Relaxed point defects in CaBi2O6 (P-31m)

Each is one defect in a periodic cell, named by the atoms that it adds and removes. Nearby atoms may have rearranged, and its site needn't be the most stable one. Unless it was free, the lattice is the bulk crystal's, which may come from another functional.

One interstitial Ni atom (Bi12Ca6NiO36, charge +3, atomic moments summing to 1 μB), loosely relaxed in r2SCAN:
55
Lattice="0 -9.5856 0 -8.3013 -4.7928 0 0 0 -10.002" pbc="T T T"
Ca -5.534 -9.583 -9.892
Ca -2.771 -4.794 -9.936
Ca -0.021 -9.595 -9.645
O -6.565 -11.362 -8.725
O -3.49 -9.585 -8.699
O -6.563 -7.808 -8.711
O -1.022 -7.818 -8.656
O -6.274 -4.79 -8.659
O -1.026 -1.771 -8.651
O -3.753 -6.502 -8.65
O -0.803 -4.785 -8.643
O -3.745 -3.081 -8.646
Bi -5.523 -12.772 -7.516
Bi -2.779 -11.185 -7.491
Bi -2.777 -7.981 -7.498
Bi -5.525 -6.392 -7.509
Bi -0.002 -6.374 -7.511
Bi 0.001 -3.205 -7.497
O -7.277 -12.601 -6.357
O -4.557 -11.291 -6.361
O -7.5 -9.586 -6.365
O -4.55 -7.87 -6.358
O -7.28 -6.554 -6.351
O -2.028 -9.581 -6.348
O -1.739 -6.564 -6.296
O -4.813 -4.787 -6.308
O -1.737 -3.01 -6.282
Ca -8.282 -14.362 -5.361
Ca -5.531 -9.578 -5.071
Ca -2.768 -4.79 -5.115
O -3.759 -6.535 -3.69
O -0.763 -4.769 -3.687
O -3.739 -3.036 -3.688
O -6.525 -11.298 -3.598
O -3.573 -9.586 -3.59
O -6.524 -7.878 -3.589
O -6.559 -4.797 -3.569
O -0.849 -8.135 -3.53
O -0.807 -1.384 -3.478
Bi -2.802 -11.173 -2.468
Ni 0 -9.583 -2.502
Bi -8.29 -8.008 -2.481
Bi -2.795 -7.981 -2.49
Bi -5.507 -6.392 -2.515
Bi -0.012 -6.365 -2.525
Bi -5.5 -3.2 -2.537
O -7.495 -12.989 -1.526
O -7.453 -6.238 -1.475
O -1.743 -9.576 -1.435
O -1.778 -6.495 -1.416
O -4.729 -4.787 -1.415
O -1.777 -3.075 -1.407
O -4.563 -11.336 -1.317
O -7.539 -9.604 -1.318
O -4.544 -7.838 -1.315

One interstitial N atom (Bi12Ca6NO36, charge -3), loosely relaxed in r2SCAN:
55
Lattice="0 -9.5856 0 -8.3013 -4.7928 0 0 0 -10.002" pbc="T T T"
O -6.464 -7.797 -8.79
O -0.696 -4.69 -8.779
O -3.587 -9.693 -8.692
O -0.974 -8.031 -8.742
O -3.644 -6.463 -8.657
O -6.197 -4.811 -8.707
O -0.94 -1.698 -8.675
O -6.436 -11.312 -8.59
O -3.71 -3.125 -8.643
Bi -2.727 -8.109 -7.615
Bi -8.211 -8.001 -7.585
Bi -5.444 -6.413 -7.567
Bi -8.256 -11.2 -7.461
Bi -5.475 -3.234 -7.476
Bi -2.709 -1.661 -7.521
O -4.586 -7.98 -6.484
O -7.239 -6.489 -6.457
O -1.93 -9.696 -6.362
O -7.339 -9.432 -6.379
O -4.642 -4.857 -6.373
O -1.697 -3.126 -6.393
O -7.15 -12.845 -6.308
O -4.431 -11.385 -6.295
O -2.174 -6.728 -5.762
Ca -8.145 -4.949 -5.095
Ca -5.491 -9.566 -4.994
N -1.151 -7.059 -4.989
Ca -2.837 -4.587 -4.907
O -1.409 -8.127 -4.268
O -6.526 -7.723 -3.723
O -0.842 -4.552 -3.726
O -6.32 -11.232 -3.634
O -3.814 -6.395 -3.643
O -6.328 -4.695 -3.613
O -0.998 -1.583 -3.642
O -3.698 -9.587 -3.498
O -3.713 -3.029 -3.547
Bi -0.013 -6.332 -2.556
Bi -8.297 -7.91 -2.549
Bi -5.547 -6.301 -2.494
Bi -5.511 -12.694 -2.417
Bi -2.747 -11.099 -2.434
Bi -2.832 -7.9 -2.372
O -7.478 -9.501 -1.438
O -7.321 -6.445 -1.372
O -1.881 -9.55 -1.321
O -4.649 -7.824 -1.304
O -4.711 -4.748 -1.329
O -1.727 -2.98 -1.314
O -7.201 -12.636 -1.239
O -4.459 -11.296 -1.206
O -1.876 -6.415 -1.216
Ca -5.604 -9.62 -0.011
Ca -8.207 -4.771 -0.005
Ca -2.697 -4.718 -0.011

One interstitial N atom (Bi12Ca6NO36, charge -1), loosely relaxed in r2SCAN:
55
Lattice="0 -9.5856 0 -8.3013 -4.7928 0 0 0 -10.002" pbc="T T T"
Ca -5.516 -9.589 -9.937
Ca -2.793 -4.796 -9.917
O -6.591 -4.841 -9.618
N -5.609 -4.814 -8.916
O -3.415 -9.583 -8.675
O -6.482 -11.242 -8.584
O -6.465 -7.934 -8.573
O -0.905 -7.885 -8.623
O -3.599 -6.559 -8.586
O -0.787 -4.789 -8.608
O -3.613 -3.023 -8.61
O -0.905 -1.69 -8.633
Bi -8.243 -11.171 -7.477
Bi -8.238 -7.986 -7.487
Bi -2.673 -8.006 -7.467
Bi -2.681 -1.588 -7.48
Bi -5.416 -6.427 -7.298
Bi -5.429 -3.164 -7.317
O -7.339 -12.647 -6.277
O -4.457 -11.206 -6.295
O -7.539 -9.577 -6.273
O -1.915 -9.594 -6.314
O -4.445 -7.97 -6.274
O -7.343 -6.506 -6.287
O -1.706 -6.534 -6.299
O -1.71 -3.057 -6.312
O -4.645 -4.789 -6.102
Ca -5.581 -9.593 -4.99
Ca -0.013 -9.584 -4.997
Ca -2.692 -4.79 -5.003
O -3.61 -9.586 -3.716
O -3.851 -6.515 -3.707
O -3.858 -3.067 -3.712
O -6.586 -11.309 -3.643
O -6.583 -7.871 -3.647
O -1.043 -7.874 -3.639
O -6.425 -4.795 -3.614
O -0.811 -4.797 -3.624
O -1.047 -1.72 -3.646
Bi -2.859 -11.206 -2.573
Bi -2.859 -7.969 -2.573
Bi -5.605 -12.79 -2.5
Bi -5.604 -6.386 -2.504
Bi -0.056 -6.391 -2.471
Bi -0.055 -3.199 -2.475
O -4.672 -4.794 -1.467
O -4.607 -11.318 -1.368
O -2.217 -9.587 -1.398
O -4.605 -7.851 -1.365
O -7.39 -6.512 -1.353
O -1.849 -3.048 -1.354
O -7.392 -12.665 -1.347
O -7.572 -9.588 -1.314
O -1.847 -6.545 -1.35
Ca -0.431 -9.57 -0.111

One interstitial N atom (Bi12Ca6NO36, charge +1), loosely relaxed in r2SCAN:
55
Lattice="0 -9.5856 0 -8.3013 -4.7928 0 0 0 -10.002" pbc="T T T"
Ca -2.855 -4.66 -9.998
Ca -5.435 -9.576 -9.938
Ca -0.046 -0.154 -9.859
O -6.559 -11.394 -8.766
O -6.486 -7.875 -8.701
O -3.686 -6.556 -8.675
O -0.795 -4.854 -8.688
O -6.297 -4.826 -8.672
O -3.761 -2.995 -8.678
O -3.503 -9.623 -8.59
O -0.953 -7.944 -8.632
O -1.005 -1.779 -8.611
Bi -8.259 -8.063 -7.563
Bi -8.281 -11.227 -7.526
Bi -2.726 -8.022 -7.468
Bi -5.46 -6.423 -7.549
Bi -5.509 -3.217 -7.533
Bi -2.755 -1.637 -7.408
O -7.264 -12.69 -6.374
O -7.483 -9.64 -6.391
O -7.207 -6.657 -6.389
O -4.645 -4.807 -6.441
O -4.575 -11.316 -6.333
O -1.965 -9.623 -6.293
O -4.489 -7.858 -6.327
O -1.697 -6.584 -6.304
O -1.693 -3.117 -6.327
Ca -8.165 -4.983 -5.293
Ca -5.544 -9.515 -4.988
Ca -2.633 -4.852 -4.977
O -5.985 -4.824 -3.986
O -3.531 -2.965 -3.804
O -6.544 -11.29 -3.683
O -6.536 -7.757 -3.69
O -0.987 -1.56 -3.656
O -1.059 -8.054 -3.586
O -3.572 -9.404 -3.506
O -3.66 -6.486 -3.526
O -0.695 -4.768 -3.445
N -0.038 -8.741 -3.209
Bi -5.355 -3.15 -2.894
Bi -2.759 -11.051 -2.492
Bi -8.3 -7.817 -2.503
Bi -5.539 -6.304 -2.543
Bi -2.862 -7.874 -2.168
O -8.004 -13.406 -2.019
Bi -8.144 -10.885 -2.007
O -4.608 -11.32 -1.477
O -7.312 -6.317 -1.425
O -4.881 -4.602 -1.444
O -1.775 -2.911 -1.332
O -2.088 -9.54 -1.156
O -4.685 -7.721 -1.213
O -1.9 -6.388 -1.153
O -7.407 -9.14 -1.138

One interstitial N atom (Bi12Ca6NO36, charge +3), loosely relaxed in r2SCAN:
55
Lattice="0 -9.5856 0 -8.3013 -4.7928 0 0 0 -10.002" pbc="T T T"
Ca -8.26 -4.817 -9.998
Ca -2.833 -4.731 -9.978
Ca -5.586 -9.611 -9.916
O -0.798 -4.698 -8.781
O -3.714 -2.967 -8.753
O -3.501 -9.527 -8.659
O -6.483 -7.793 -8.715
O -0.931 -1.65 -8.666
O -6.555 -11.382 -8.59
O -0.914 -7.916 -8.587
O -3.689 -6.48 -8.626
O -6.38 -4.724 -8.519
Bi -0.093 -6.262 -7.667
Bi -8.251 -7.946 -7.592
Bi -5.371 -3.179 -7.556
Bi -2.702 -11.128 -7.54
Bi -2.727 -7.971 -7.459
Bi -5.464 -6.366 -7.521
O -7.503 -9.608 -6.459
O -4.509 -11.269 -6.385
O -1.689 -2.998 -6.381
O -1.982 -9.577 -6.312
O -4.465 -7.778 -6.31
O -7.155 -6.674 -6.329
O -1.69 -6.493 -6.327
O -4.715 -4.743 -6.341
O -7.322 -12.666 -6.09
Ca -5.48 -9.402 -5.101
Ca -0.093 -0.568 -5.071
Ca -2.737 -4.738 -4.951
N -7.456 -12.286 -4.852
O -6.643 -11.507 -4.309
O -0.131 -7.963 -4.229
O -6.659 -7.888 -3.68
O -6.302 -4.791 -3.657
O -1.157 -1.873 -3.678
O -3.553 -9.502 -3.609
O -3.766 -6.571 -3.556
O -3.895 -3.051 -3.639
O -0.882 -4.799 -3.533
Bi -2.844 -11.163 -2.505
Bi -5.659 -6.457 -2.537
Bi -0.11 -3.225 -2.432
Bi -5.468 -3.367 -2.303
Bi -2.994 -7.997 -2.214
Bi -0.194 -6.371 -2.144
O -4.668 -11.218 -1.418
O -1.903 -9.571 -1.414
O -7.419 -6.479 -1.404
O -4.787 -7.929 -1.27
O -4.764 -4.982 -1.264
O -1.897 -3.008 -1.29
O -7.173 -12.736 -1.239
O -7.567 -9.53 -1.217
O -1.994 -6.621 -1.015

One interstitial N atom (Bi12Ca6NO36, charge +5), loosely relaxed in r2SCAN:
55
Lattice="0 -9.5856 0 -8.3013 -4.7928 0 0 0 -10.002" pbc="T T T"
Ca -5.437 -9.546 -9.97
Ca -2.74 -4.783 -9.973
Ca -0.04 -0.045 -9.849
O -6.445 -11.356 -8.852
O -3.429 -9.673 -8.795
O -6.277 -4.873 -8.735
O -3.709 -3.132 -8.717
O -0.978 -1.84 -8.682
O -6.515 -7.955 -8.625
O -1.035 -7.768 -8.59
O -0.813 -4.835 -8.605
O -3.645 -6.479 -8.538
Bi -8.104 -11.157 -7.671
Bi -2.829 -8.137 -7.579
Bi -5.49 -3.261 -7.641
Bi -5.534 -6.449 -7.533
Bi -2.742 -1.679 -7.538
Bi -8.292 -8.027 -7.449
O -7.28 -12.632 -6.467
O -4.544 -11.359 -6.446
O -1.939 -9.611 -6.408
O -7.537 -9.665 -6.319
O -4.486 -7.889 -6.334
O -7.244 -6.626 -6.312
O -4.934 -4.821 -6.348
O -1.772 -3.098 -6.312
O -1.63 -6.483 -5.82
Ca -8.117 -4.888 -5.169
Ca -3.145 -4.515 -5.074
Ca -5.513 -9.637 -5.043
N -1.16 -6.514 -4.648
O -0.9 -7.611 -4.054
O -0.982 -5.426 -4.021
O -3.878 -2.83 -3.795
O -3.507 -9.49 -3.73
O -6.235 -4.7 -3.654
O -0.929 -1.724 -3.731
O -3.72 -6.502 -3.633
O -6.652 -11.245 -3.464
O -6.516 -7.852 -3.544
Bi -2.728 -11.121 -2.631
Bi -5.505 -6.27 -2.474
Bi -2.921 -7.998 -2.414
Bi -8.221 -7.749 -2.363
Bi -5.45 -3.146 -2.449
Bi -8.128 -11.192 -2.035
O -1.806 -9.506 -1.537
O -1.807 -3.153 -1.55
O -4.44 -11.22 -1.383
O -1.752 -6.526 -1.423
O -4.621 -4.726 -1.375
O -7.242 -6.358 -1.257
O -7.212 -12.783 -1.196
O -7.614 -9.418 -1.197
O -4.566 -7.734 -1.231

One interstitial N atom (Bi12Ca6NO36, charge -2, atomic moments summing to 0.8 μB), loosely relaxed in r2SCAN:
55
Lattice="0 -9.5856 0 -8.3013 -4.7928 0 0 0 -10.002" pbc="T T T"
O -6.441 -7.788 -8.785
O -0.684 -4.664 -8.795
O -3.6 -9.719 -8.711
O -1.028 -8.033 -8.72
O -6.192 -4.807 -8.707
O -0.936 -1.675 -8.662
O -6.455 -11.328 -8.6
O -3.594 -6.471 -8.618
O -3.721 -3.147 -8.637
Bi -2.758 -8.152 -7.632
Bi -8.199 -7.983 -7.588
Bi -5.433 -6.4 -7.569
Bi -8.268 -11.169 -7.471
Bi -5.493 -3.227 -7.464
Bi -2.717 -1.687 -7.527
O -4.547 -7.981 -6.493
O -1.967 -9.678 -6.374
O -7.337 -9.43 -6.39
O -7.212 -6.494 -6.444
O -4.653 -4.855 -6.364
O -1.681 -3.115 -6.385
O -7.18 -12.823 -6.305
O -4.435 -11.381 -6.298
O -2.143 -6.751 -5.773
Ca -8.139 -4.952 -5.094
Ca -5.493 -9.564 -5.001
N -1.154 -7.075 -4.968
Ca -2.831 -4.586 -4.913
O -1.413 -8.128 -4.235
O -6.532 -7.723 -3.718
O -0.857 -4.567 -3.717
O -6.307 -11.227 -3.634
O -3.802 -6.452 -3.621
O -6.288 -4.694 -3.638
O -3.702 -3.003 -3.566
O -0.997 -1.582 -3.638
O -3.68 -9.535 -3.485
Bi -8.284 -11.14 -2.57
Bi -5.571 -6.297 -2.488
Bi 0 -3.128 -2.546
Bi -5.49 -12.694 -2.425
Bi -2.736 -11.095 -2.439
Bi -2.89 -7.909 -2.344
O -7.494 -9.507 -1.431
O -1.878 -9.494 -1.357
O -7.339 -6.436 -1.372
O -4.678 -7.824 -1.279
O -4.686 -4.758 -1.348
O -1.725 -2.961 -1.305
O -7.177 -12.647 -1.245
O -4.443 -11.281 -1.221
O -1.908 -6.475 -1.248
Ca -5.631 -9.639 -0.006
Ca -8.201 -4.757 0.001
Ca -2.685 -4.72 -0.017

One interstitial N atom (Bi12Ca6NO36, atomic moments summing to 0.8 μB), loosely relaxed in r2SCAN:
55
Lattice="0 -9.5856 0 -8.3013 -4.7928 0 0 0 -10.002" pbc="T T T"
Ca -5.488 -9.584 -9.978
Ca -2.762 -4.799 -9.962
O -6.709 -4.846 -9.477
O -3.401 -9.581 -8.657
O -0.915 -7.858 -8.655
N -5.76 -4.82 -8.749
O -0.738 -4.788 -8.654
O -0.906 -1.705 -8.654
O -6.431 -11.266 -8.592
O -6.414 -7.911 -8.572
O -3.632 -3.041 -8.573
O -3.633 -6.542 -8.548
Bi -8.223 -11.174 -7.513
Bi -8.221 -7.985 -7.518
Bi -2.646 -8.004 -7.46
Bi -2.653 -1.583 -7.471
Bi -5.394 -6.479 -7.284
Bi -5.4 -3.117 -7.319
O -7.293 -12.671 -6.331
O -4.42 -11.216 -6.26
O -7.506 -9.579 -6.321
O -1.879 -9.59 -6.317
O -7.297 -6.492 -6.325
O -1.671 -6.525 -6.314
O -1.676 -3.063 -6.326
O -4.408 -7.965 -6.235
O -4.685 -4.793 -6.158
Ca -5.602 -9.597 -4.955
Ca -8.292 -4.79 -4.973
Ca -2.699 -4.788 -4.997
O -3.619 -9.587 -3.744
O -1.047 -7.872 -3.656
O -3.862 -6.48 -3.696
O -3.864 -3.103 -3.696
O -1.051 -1.72 -3.661
O -6.593 -11.328 -3.644
O -6.591 -7.853 -3.649
O -6.399 -4.793 -3.616
O -0.814 -4.796 -3.632
Bi -2.868 -11.208 -2.601
Bi -2.869 -7.964 -2.605
Bi -5.613 -12.795 -2.474
Bi -5.616 -6.381 -2.479
Bi -0.061 -6.395 -2.476
Bi -0.061 -3.195 -2.48
O -4.601 -11.321 -1.372
O -2.271 -9.585 -1.415
O -4.599 -7.848 -1.372
O -1.855 -6.553 -1.362
O -4.748 -4.796 -1.371
O -1.856 -3.039 -1.363
O -7.41 -12.673 -1.344
O -7.567 -9.587 -1.327
O -7.411 -6.502 -1.35
Ca -0.48 -9.565 -0.166

One interstitial N atom (Bi12Ca6NO36, charge +2, atomic moments summing to 0.8 μB), loosely relaxed in r2SCAN:
55
Lattice="0 -9.5856 0 -8.3013 -4.7928 0 0 0 -10.002" pbc="T T T"
Ca -8.273 -4.84 -10
Ca -2.848 -4.727 -9.99
Ca -5.565 -9.597 -9.937
O -0.808 -4.709 -8.764
O -3.499 -9.538 -8.658
O -6.488 -7.802 -8.712
O -3.698 -2.981 -8.725
O -6.523 -11.358 -8.608
O -0.928 -7.929 -8.605
O -3.705 -6.482 -8.64
O -0.93 -1.655 -8.645
O -6.378 -4.726 -8.53
Bi -0.074 -6.285 -7.658
Bi -8.252 -7.958 -7.576
Bi -5.38 -3.175 -7.552
Bi -2.7 -11.125 -7.519
Bi -2.732 -7.967 -7.469
Bi -5.473 -6.366 -7.525
O -4.506 -11.269 -6.375
O -7.5 -9.6 -6.444
O -1.689 -2.999 -6.36
O -1.982 -9.568 -6.305
O -4.481 -7.795 -6.328
O -7.167 -6.655 -6.332
O -1.714 -6.486 -6.337
O -4.713 -4.749 -6.345
O -7.327 -12.64 -6.094
Ca -5.478 -9.417 -5.094
Ca -0.081 -0.541 -5.055
N -7.472 -12.255 -4.854
Ca -2.733 -4.738 -4.948
O -6.656 -11.482 -4.295
O -0.148 -7.947 -4.228
O -6.645 -7.904 -3.677
O -6.353 -4.817 -3.666
O -1.13 -1.863 -3.663
O -3.552 -9.526 -3.623
O -3.783 -6.562 -3.592
O -3.863 -3.062 -3.636
O -0.885 -4.803 -3.532
Bi -2.836 -11.179 -2.498
Bi -5.655 -6.446 -2.541
Bi -0.094 -3.24 -2.435
Bi -2.969 -7.99 -2.263
Bi -5.522 -3.331 -2.345
Bi -0.187 -6.393 -2.131
O -4.639 -11.227 -1.392
O -1.904 -9.576 -1.417
O -7.406 -6.502 -1.391
O -4.756 -7.921 -1.294
O -4.78 -4.944 -1.295
O -1.868 -3.019 -1.279
O -7.193 -12.742 -1.168
O -7.547 -9.54 -1.22
O -2.01 -6.597 -1.026

One interstitial N atom (Bi12Ca6NO36, charge +4, atomic moments summing to 0.8 μB), loosely relaxed in r2SCAN:
55
Lattice="0 -9.5856 0 -8.3013 -4.7928 0 0 0 -10.002" pbc="T T T"
Ca -8.286 -4.822 -9.973
Ca -2.842 -4.737 -9.959
Ca -5.532 -9.618 -9.868
O -0.793 -4.71 -8.794
O -3.73 -2.96 -8.756
O -3.473 -9.535 -8.671
O -6.48 -7.802 -8.711
O -0.951 -1.67 -8.688
O -6.567 -11.398 -8.576
O -0.923 -7.899 -8.602
O -3.694 -6.485 -8.63
O -6.387 -4.72 -8.522
Bi -0.102 -6.263 -7.654
Bi -8.258 -7.944 -7.6
Bi -2.702 -11.135 -7.53
Bi -2.729 -7.976 -7.46
Bi -5.475 -6.367 -7.522
Bi -5.373 -3.188 -7.544
O -7.522 -9.604 -6.452
O -4.521 -11.266 -6.387
O -1.709 -3.038 -6.406
O -1.971 -9.58 -6.311
O -4.466 -7.772 -6.313
O -7.182 -6.653 -6.337
O -1.695 -6.506 -6.32
O -4.724 -4.752 -6.328
O -7.348 -12.618 -5.968
Ca -5.495 -9.402 -5.132
Ca -0.069 -0.505 -5.052
Ca -2.717 -4.767 -4.989
N -7.504 -12.203 -4.757
O -6.685 -11.43 -4.208
O -0.2 -7.844 -4.126
O -3.557 -9.541 -3.665
O -6.639 -7.884 -3.669
O -3.87 -3.079 -3.688
O -1.136 -1.947 -3.743
O -6.312 -4.781 -3.65
O -3.776 -6.571 -3.547
O -0.781 -4.914 -3.518
Bi -2.822 -11.196 -2.565
Bi -5.659 -6.446 -2.509
Bi -5.444 -3.354 -2.355
Bi -0.076 -3.224 -2.443
Bi -3.025 -8.048 -2.273
Bi -0.135 -6.324 -2.034
O -4.654 -11.227 -1.457
O -1.88 -9.587 -1.49
O -7.433 -6.462 -1.407
O -1.887 -3.061 -1.351
O -7.216 -12.719 -1.309
O -4.774 -7.926 -1.26
O -7.517 -9.483 -1.165
O -4.803 -4.945 -1.246
O -1.977 -6.663 -1.095
